Relaxed surfaces of Yb6SnAu2Sb3Cs2 (P4mm)

Miller indices refer to the conventional cell with roughly a = 5.2 Å, c = 16.4 Å. A slab's termination, or an adsorbate's site, needn't be the most stable one. Unless it was free, the lattice is the bulk crystal's, which may come from another functional.

A (001) slab (2 Au, 2 Cs, 3 Sb, 1 Sn and 6 Yb atoms, net moment 0.3 μB), relaxed in r2SCAN+rVV10 with the first 6 atoms held:
14
Lattice="5.2006 0 0 0 5.2006 0 0 0 30.3438" pbc="T T F"
Sb 2.6 2.6 13.301
Au 0 0 13.514
Yb 2.6 0 15.211
Yb 0 2.6 15.211
Au 2.6 2.6 16.98
Sn 0 0 17.063
Cs 2.6 2.6 8.19
Sb 0 0 9.777
Yb 2.6 0 11.605
Yb 0 2.6 11.605
Yb 2.6 0 18.79
Yb 0 2.6 18.79
Sb 2.6 2.6 20.607
Cs 0 0 22.162

A (100) slab (6 Au, 6 Cs, 9 Sb, 3 Sn and 18 Yb atoms, net moment 0.9 μB), relaxed in r2SCAN+rVV10 with the first 14 atoms held:
42
Lattice="5.2006 0 0 0 16.3736 0 0 0 29.3816" pbc="T T F"
Sb 0 2.781 13.391
Yb 2.6 4.598 13.391
Au 0 6.511 13.391
Yb 2.6 8.208 13.391
Sn 0 10.06 13.391
Yb 2.6 11.792 13.391
Cs 0 15.151 13.391
Cs 2.6 1.187 15.991
Yb 0 4.598 15.991
Sb 2.6 6.298 15.991
Yb 0 8.208 15.991
Au 2.6 9.977 15.991
Yb 0 11.792 15.991
Sb 2.6 13.608 15.991
Sn 0 9.986 7.917
Yb 2.6 4.408 8.087
Cs 0 15.276 8.061
Yb 2.6 8.129 8.219
Sb 0 2.721 8.364
Au 0 6.364 8.43
Yb 2.6 11.53 8.371
Yb 0 8.215 10.743
Yb 0 11.741 10.71
Sb 2.6 13.61 10.7
Yb 0 4.553 10.791
Sb 2.6 6.25 10.773
Cs 2.6 1.175 10.855
Au 2.6 9.913 10.884
Cs 0 15.152 18.544
Sb 0 2.728 18.635
Yb 2.6 4.629 18.645
Au 0 6.61 18.566
Yb 2.6 8.192 18.628
Sn 0 10.097 18.64
Yb 2.6 11.844 18.58
Yb 0 4.798 20.911
Au 2.6 10.048 20.912
Sb 2.6 13.634 21.051
Yb 0 8.239 21.175
Cs 2.6 1.028 21.296
Yb 0 11.952 21.313
Sb 2.6 6.257 21.455

A (102) slab (6 Au, 6 Cs, 9 Sb, 3 Sn and 18 Yb atoms, net moment 0.9 μB), relaxed in r2SCAN+rVV10 with the first 20 atoms held:
42
Lattice="5.2006 0 0 0 19.398 0 0 0 31.212" pbc="T T F"
Yb 0 19.096 12.58
Sb 2.6 10.092 13.021
Sn 0 5.703 13.314
Sb 2.6 1.134 13.492
Sb 0 16.168 13.8
Yb 2.6 7.165 14.242
Yb 0 2.745 14.516
Yb 2.6 17.702 14.775
Cs 2.6 13.428 15.141
Au 2.6 4.238 15.464
Au 0 19.317 15.801
Cs 0 10 16.043
Yb 0 5.771 16.437
Yb 2.6 1.351 16.71
Yb 0 16.307 16.97
Sb 2.6 7.303 17.411
Sn 0 2.915 17.704
Sb 2.6 17.743 17.881
Sb 0 13.379 18.19
Yb 2.6 4.376 18.632
Yb 0 2.39 8.374
Sb 2.6 3.969 8.875
Sb 0 18.938 9.496
Yb 0 5.416 10.146
Yb 2.6 1.115 10.339
Cs 2.6 16.358 10.551
Au 2.6 6.842 11.295
Au 0 2.638 11.405
Cs 0 12.614 11.803
Yb 0 8.549 11.991
Yb 2.6 4.087 12.273
Yb 0 19.382 18.939
Yb 2.6 14.912 19.217
Cs 2.6 10.81 19.362
Au 2.6 1.514 19.827
Au 0 16.647 19.98
Cs 0 7.021 20.676
Yb 0 2.901 20.886
Yb 2.6 18.038 21.054
Sb 2.6 4.425 21.729
Sn 0 19.365 22.279
Yb 2.6 1.566 22.891

A (213) slab (10 Au, 10 Cs, 15 Sb, 5 Sn and 30 Yb atoms, net moment 0.6 μB), relaxed in r2SCAN+rVV10 with the first 26 atoms held:
70
Lattice="11.629 0 0 -2.3258 17.7983 0 0 0 26.9563" pbc="T T F"
Au 8.14 9.988 11.636
Yb 9.303 15.848 11.667
Sb 9.303 0.177 12.024
Yb 5.814 12.071 12.012
Yb 2.326 8.318 12.347
Sb 3.489 14.283 12.333
Cs 1.163 2.099 12.469
Cs 4.652 4.772 12.594
Sn 0 10.367 12.738
Yb 1.163 16.304 12.737
Sb 8.14 6.648 13.059
Yb 9.303 12.527 13.082
Yb 5.814 8.774 13.417
Au 6.977 14.543 13.487
Au 3.489 10.9 13.775
Yb 4.652 16.76 13.806
Sb 4.652 1.089 14.164
Yb 1.163 12.983 14.152
Yb 9.303 9.23 14.487
Sb -1.163 15.195 14.473
Cs 8.14 3.011 14.609
Cs 0 5.684 14.734
Sn 6.977 11.279 14.878
Yb 8.14 17.216 14.876
Sb 3.489 7.559 15.199
Yb 4.652 13.439 15.222
Cs 2.409 3.074 8.245
Cs 7.985 17.525 8.207
Sn 9.114 8.794 8.644
Yb -0.832 14.425 8.699
Sb 5.505 4.951 8.896
Yb 6.847 10.876 8.86
Yb 3.284 7.033 9.145
Au 4.66 12.926 9.413
Yb 2.402 14.934 9.511
Au 1.063 9.123 9.841
Sb 0.008 17.128 9.83
Yb -1.155 11.161 9.948
Cs 9.239 4.187 9.993
Sb 8.19 13.487 9.951
Yb 6.889 7.319 10.157
Cs 5.796 1.351 10.365
Sn 4.658 9.459 10.543
Yb 5.861 15.317 10.744
Yb 2.391 11.574 10.811
Sb 1.145 5.758 10.937
Yb 10.462 7.797 11.218
Au 0.223 13.484 11.235
Yb 1.174 9.679 15.596
Au 2.312 15.44 15.771
Yb 0.038 17.715 16.031
Sb 0.04 1.921 16.147
Au -1.242 11.957 16.126
Yb 8.118 13.98 16.388
Yb 4.546 10.159 16.531
Sb 5.816 16.142 16.672
Yb 5.856 0.42 17.004
Cs 7.157 6.326 17.133
Sn 2.337 12.227 17.171
Sb 10.385 8.552 17.322
Yb -0.044 14.421 17.363
Au 9.351 16.476 17.439
Yb 8.206 10.754 17.693
Au 5.793 12.571 17.742
Cs 3.29 3.535 17.887
Yb 9.547 0.906 18.086
Sb 7.204 2.74 18.251
Yb 3.66 14.735 18.411
Yb -0.011 10.974 18.618
Sb 1.4 16.809 18.648

A (103) slab (6 Au, 6 Cs, 9 Sb, 3 Sn and 18 Yb atoms, net moment 0.9 μB), relaxed in r2SCAN+rVV10 with the first 24 atoms held:
42
Lattice="5.2006 0 0 0 22.6167 0 0 0 30.7555" pbc="T T F"
Yb 2.6 2.355 12.563
Sb 0 17.455 12.584
Sb 2.6 21.795 13.128
Yb 0 6.743 13.153
Cs 2.6 14.507 13.367
Cs 0 10.969 13.587
Sn 0 3.696 13.841
Yb 2.6 18.77 13.838
Yb 0 0.561 14.445
Sb 2.6 8.058 14.405
Yb 2.6 4.949 15.035
Au 0 20.156 15.158
Au 2.6 1.841 15.666
Yb 0 16.976 15.72
Sb 0 13.867 16.349
Yb 2.6 21.384 16.328
Yb 0 3.155 16.918
Sb 2.6 18.208 16.893
Cs 2.6 10.919 17.132
Cs 0 7.381 17.352
Sn 0 0.108 17.606
Yb 2.6 15.183 17.603
Sb 2.6 4.47 18.17
Yb 0 19.59 18.211
Yb 0 1.399 8.374
Sb 0 21.011 8.951
Sb 2.6 2.859 9.183
Cs 2.6 18.137 9.461
Yb 2.6 22.383 10.056
Yb 0 4.049 10.687
Au 0 1.077 11.394
Yb 0 20.537 12.003
Au 2.6 5.236 12.082
Au 0 16.709 18.736
Yb 2.6 1.379 18.768
Au 2.6 20.942 19.407
Yb 2.6 17.874 20.058
Yb 0 22.114 20.71
Cs 0 3.717 21.291
Sn 0 18.957 21.498
Sb 2.6 0.816 21.808
Yb 2.6 20.412 22.417

A (112) slab (8 Au, 8 Cs, 12 Sb, 4 Sn and 24 Yb atoms, net moment 0.4 μB), relaxed in r2SCAN+rVV10 with the first 24 atoms held:
56
Lattice="7.3548 0 0 0 17.9496 0 0 0 31.218" pbc="T T F"
Cs 3.677 16.019 12.717
Au 0 7.594 12.964
Sn 3.677 7.67 12.999
Sb 0 17.472 13.37
Yb 1.839 5.227 13.917
Yb 5.516 5.227 13.917
Sb 0 10.906 14.452
Sb 3.677 2.732 14.812
Au 0 2.926 14.899
Cs 3.677 12.314 15.084
Yb 1.839 8.496 15.385
Yb 5.516 8.496 15.385
Yb 1.839 0.427 15.792
Yb 5.516 0.427 15.792
Cs 0 14.512 16.072
Au 3.677 6.087 16.319
Sn 0 6.163 16.353
Sb 3.677 15.966 16.725
Yb 1.839 3.72 17.271
Yb 5.516 3.72 17.271
Sb 3.677 9.399 17.807
Sb 0 1.225 18.166
Au 3.677 1.419 18.254
Cs 0 10.807 18.439
Au 0 5.846 8.516
Yb 1.883 3.601 9.113
Yb 5.472 3.601 9.113
Cs 0 17.425 9.443
Sn 0 8.971 9.812
Sb 3.677 1.13 9.938
Cs 0 12.972 9.901
Yb 1.811 6.698 10.665
Yb 5.543 6.698 10.665
Au 3.677 4.493 11.31
Sb 3.677 12.414 11.261
Sb 0 4.143 11.564
Yb 1.866 10.129 12.021
Yb 5.489 10.129 12.021
Yb 1.868 1.886 12.431
Yb 5.487 1.886 12.431
Yb 1.817 7.031 18.741
Yb 5.538 7.031 18.741
Yb 1.844 16.71 19.154
Yb 5.51 16.71 19.154
Sn 3.677 4.726 19.613
Au 0 4.465 19.804
Sb 0 14.476 19.954
Yb 1.893 2.214 20.553
Yb 5.461 2.214 20.553
Sb 0 7.836 21.252
Sb 3.677 17.823 21.388
Cs 3.677 14.041 21.609
Cs 3.677 9.545 21.652
Yb 1.778 5.383 21.984
Yb 5.577 5.383 21.984
Au 3.677 3.26 22.719

A (101) slab (6 Au, 6 Cs, 9 Sb, 3 Sn and 18 Yb atoms, net moment 0.9 μB), relaxed in r2SCAN+rVV10 with the first 16 atoms held:
42
Lattice="5.2006 0 0 0 17.1797 0 0 0 30.9493" pbc="T T F"
Yb 2.6 9.664 12.846
Yb 0 2.021 13.147
Sb 2.6 3.641 13.661
Cs 0 12.866 13.863
Yb 0 5.461 14.239
Au 2.6 7.147 14.775
Sb 0 16.681 15.075
Yb 0 8.877 15.324
Yb 2.6 1.233 15.625
Sb 2.6 10.608 15.874
Au 0 3.057 16.204
Yb 2.6 4.674 16.718
Cs 2.6 14.375 17.071
Sn 0 6.44 17.279
Yb 2.6 8.09 17.803
Yb 0 0.446 18.103
Yb 0 3.486 8.47
Sb 2.6 5.122 8.492
Cs 0 14.44 8.942
Yb 0 6.91 9.299
Au 2.6 8.59 10.066
Sb 0 0.946 10.207
Yb 0 10.433 10.272
Yb 2.6 2.714 10.639
Sb 2.6 12.149 10.851
Au 0 4.602 11.28
Yb 2.6 6.17 11.712
Cs 2.6 15.907 12.181
Sn 0 8.008 12.287
Sb 2.6 2.067 18.617
Cs 0 11.299 18.783
Yb 0 3.943 19.241
Au 2.6 5.604 19.678
Sb 0 15.125 20.063
Yb 0 7.347 20.334
Yb 2.6 16.838 20.652
Sb 2.6 9.086 20.778
Au 0 1.538 20.923
Yb 2.6 3.186 21.632
Cs 2.6 12.782 21.976
Sn 0 4.85 22.436
Yb 2.6 6.541 22.568

A (113) slab (8 Au, 8 Cs, 12 Sb, 4 Sn and 24 Yb atoms, net moment 0.3 μB), relaxed in r2SCAN+rVV10 with the first 21 atoms held:
56
Lattice="7.3548 0 0 3.6774 19.7435 0 0 0 28.4599" pbc="T T F"
Sb 3.677 11.285 12.155
Sb 3.677 17.94 12.205
Yb 1.839 8.752 12.665
Yb 5.516 8.752 12.665
Cs 7.355 12.565 13.018
Au 7.355 6.219 13.176
Sn 3.677 6.288 13.223
Yb 1.839 3.725 13.713
Yb 5.516 3.725 13.713
Sb 3.677 1.114 14.17
Au 7.355 1.29 14.289
Cs 3.677 14.563 14.364
Yb 5.516 18.419 14.745
Yb 9.194 18.419 14.745
Sb 7.355 9.23 15.205
Sb 7.355 15.885 15.254
Yb 1.839 6.697 15.715
Yb 5.516 6.697 15.715
Cs 3.677 10.51 16.067
Au 3.677 4.164 16.226
Sn 7.355 4.234 16.273
Cs 3.677 18.668 8.201
Au 7.355 5.246 8.414
Yb 1.895 2.957 8.747
Yb 5.46 2.957 8.747
Sb 3.677 0.372 9.115
Sb 7.355 13.109 9.233
Yb 5.553 10.721 9.653
Yb 9.156 10.721 9.653
Cs 3.677 14.472 9.802
Sn 7.355 8.272 10.008
Au 3.677 8.285 10.408
Yb 1.83 5.871 10.65
Yb 5.525 5.871 10.65
Au 3.677 3.601 11.048
Sb 7.355 3.14 11.21
Cs 7.355 16.533 11.172
Yb 1.856 0.711 11.683
Yb 5.499 0.711 11.683
Yb 1.898 1.617 16.724
Yb 5.456 1.617 16.724
Sb 3.677 18.686 17.269
Au 7.355 18.813 17.321
Yb 5.521 16.152 17.791
Yb 9.188 16.152 17.791
Sb 3.677 13.815 18.194
Sb 3.677 7.097 18.26
Yb 1.934 4.525 18.704
Yb 5.42 4.525 18.704
Au 7.355 2.09 18.931
Cs 7.355 8.722 18.988
Sn 3.677 2.191 19.563
Yb 5.567 19.472 19.668
Yb 9.143 19.472 19.668
Cs 7.355 13.202 19.861
Sb 7.355 17.024 20.124

A (211) slab (10 Au, 10 Cs, 15 Sb, 5 Sn and 30 Yb atoms, net moment 0.5 μB), relaxed in r2SCAN+rVV10 with the first 26 atoms held:
70
Lattice="11.629 0 0 -4.6516 16.538 0 0 0 27.7538" pbc="T T F"
Sb 1.163 11.12 11.883
Cs 9.303 2.192 11.977
Yb 6.977 9.229 12.152
Au 1.163 7.478 12.4
Sb 4.652 14.766 12.54
Yb 6.977 5.681 12.656
Yb -1.163 12.967 12.795
Sb 1.163 3.883 12.911
Au 4.652 11.073 13.064
Yb -1.163 9.393 13.303
Cs -3.489 16.508 13.467
Sn 4.652 7.559 13.564
Yb -1.163 5.845 13.807
Yb 2.326 13.131 13.947
Sb 8.14 11.447 14.186
Cs 4.652 2.519 14.279
Yb 2.326 9.557 14.454
Au 8.14 7.805 14.703
Sb 0 15.093 14.842
Yb 2.326 6.008 14.958
Yb 5.814 13.294 15.098
Sb 8.14 4.21 15.214
Au 0 11.4 15.367
Yb 5.814 9.72 15.606
Cs 8.14 0.297 15.77
Sn 0 7.886 15.866
Yb 4.647 8.467 7.997
Cs 2.601 2.98 8.231
Sb 10.296 3.318 8.504
Yb -3.181 11.787 8.507
Au 2.312 10.412 8.768
Cs 5.978 16.091 8.768
Sn 2.194 6.957 8.894
Yb 7.967 5.096 9.205
Yb 0.086 12.413 9.282
Sb 5.774 10.867 9.487
Yb -0.052 8.925 9.815
Sb -2.315 14.327 10.101
Yb -0.046 5.307 10.335
Au 5.71 7.12 10.398
Yb 3.502 12.584 10.536
Sb 5.774 3.613 10.72
Au -2.119 10.759 10.926
Yb 3.453 9.053 11.088
Cs 1.008 16.344 11.051
Sn 9.253 7.25 11.177
Yb 3.451 5.493 11.418
Yb 6.962 12.8 11.598
Yb 5.837 6.222 16.175
Yb -2.297 13.503 16.303
Sb 3.429 11.846 16.584
Cs 0.144 2.661 16.659
Yb -2.422 9.94 16.847
Sb 7.031 15.403 16.981
Yb 9.244 6.401 17.136
Au 3.399 8.279 17.118
Au 6.911 11.908 17.439
Yb 1.128 13.76 17.456
Sb 3.429 4.581 17.591
Yb 1.072 10.076 17.932
Yb 1.213 6.667 18.434
Sn 7.155 8.127 18.512
Yb 4.822 14.061 18.551
Sb -1.119 12.049 18.715
Yb 4.916 10.224 18.824
Cs 6.771 2.878 18.956
Au -1.189 8.297 18.981
Sb 2.452 15.712 19.273
Yb 4.575 6.786 19.357
Cs -1.52 15.763 19.792

A (212) slab (10 Au, 10 Cs, 15 Sb, 5 Sn and 30 Yb atoms, net moment 0.2 μB), relaxed in r2SCAN+rVV10 with the first 26 atoms held:
70
Lattice="11.629 0 0 2.3258 17.0216 0 0 0 27.4271" pbc="T T F"
Yb 5.814 14.506 11.678
Cs 1.163 1.083 11.865
Au 8.14 9.013 12.029
Au 11.629 12.665 12.201
Cs 4.652 3.719 12.325
Yb 2.326 7.267 12.525
Yb 5.814 11.033 12.665
Yb 9.303 14.823 12.797
Sb 8.14 5.521 13.022
Sn 11.629 9.251 13.171
Sb 3.489 13.187 13.261
Sb 6.977 16.889 13.419
Yb 5.814 7.585 13.644
Yb 9.303 11.351 13.783
Yb 12.792 15.141 13.915
Cs 8.14 1.718 14.102
Au 3.489 9.649 14.267
Au 6.977 13.3 14.438
Cs 11.629 4.354 14.562
Yb 9.303 7.903 14.763
Yb 12.792 11.668 14.902
Yb 4.652 15.459 15.034
Sb 3.489 6.156 15.259
Sn 6.977 9.887 15.408
Sb 10.466 13.823 15.499
Sb 11.629 0.503 15.656
Yb 5.943 13.424 8.277
Yb 3.111 9.87 8.361
Sb 5.625 4.354 8.719
Sb 12.724 12.025 8.699
Sn 9.203 8.102 8.962
Cs 9.544 3.499 9.075
Yb 3.231 6.063 9.221
Sb 4.734 15.914 9.175
Cs 5.704 0.689 9.437
Yb 6.925 10.057 9.39
Yb 10.664 13.955 9.618
Au 1.174 8.38 10.095
Au 4.561 11.722 10.073
Yb 6.934 6.503 10.264
Yb 2.473 14.247 10.331
Yb 10.551 10.446 10.365
Sb 8.119 12.659 10.693
Sn 4.6 8.556 10.849
Sb 1.131 4.869 11.023
Sb 11.665 16.285 11.241
Yb 10.49 6.854 11.401
Yb 2.244 10.757 11.59
Yb 1.172 8.301 15.913
Yb 4.555 12.07 16.108
Yb 8.15 15.871 16.246
Cs 3.555 2.212 16.364
Au 2.111 13.967 16.447
Au 10.313 10.459 16.583
Cs 6.994 4.912 16.756
Yb 4.586 8.622 16.852
Yb 8.123 12.373 17.281
Yb 11.553 16.197 17.313
Sb 10.469 6.756 17.592
Sb 7.041 1.193 17.714
Sb 5.89 14.451 17.735
Sn 2.446 10.531 17.993
Yb 8.131 8.908 18.105
Yb 11.702 12.721 18.18
Yb 3.276 15.806 18.263
Au 5.814 10.737 18.396
Au 9.486 14.628 18.685
Cs 10.139 2.896 18.843
Yb 11.474 9.299 18.969
Cs 2.459 6.012 19.073

A (111) slab (6 Au, 6 Cs, 9 Sb, 3 Sn and 18 Yb atoms, net moment 0.5 μB), relaxed in r2SCAN+rVV10 with the first 16 atoms held:
42
Lattice="7.3548 0 0 3.6774 16.7815 0 0 0 27.0974" pbc="T T F"
Sb 7.355 5.339 11.731
Au 3.677 5.547 11.778
Au 7.355 8.928 12.537
Sn 3.677 9.01 12.556
Yb 1.839 3.277 13.153
Yb 5.516 3.277 13.153
Sb 7.355 12.471 13.333
Cs 3.677 13.977 13.671
Yb 1.839 6.8 13.944
Yb 5.516 6.8 13.944
Cs 7.355 16.328 14.199
Sb 7.355 1.101 14.548
Yb 5.516 10.297 14.729
Yb 9.194 10.297 14.729
Sb 3.677 4.534 15.319
Au 7.355 4.741 15.366
Cs 7.355 13.427 8.013
Au 7.355 6.401 8.474
Sn 7.355 9.626 8.988
Au 3.677 9.768 9.385
Yb 1.902 4.298 9.543
Yb 5.453 4.298 9.543
Sb 3.677 13.06 9.678
Yb 1.877 7.619 10.386
Yb 5.478 7.619 10.386
Cs 7.355 0.042 10.5
Sb 3.677 2.062 10.856
Yb 5.552 11.175 11.1
Yb 9.157 11.175 11.1
Au 3.677 8.048 16.321
Sn 7.355 8.224 16.25
Yb 1.828 2.321 16.771
Yb 5.527 2.321 16.771
Sb 3.677 11.674 16.938
Cs 7.355 13.412 17.345
Yb 1.815 5.951 17.443
Yb 5.54 5.951 17.443
Sb 3.677 0.316 17.975
Yb 5.417 9.508 18.252
Yb 9.292 9.508 18.252
Sb 7.355 3.844 18.712
Cs 3.677 16.64 19.514
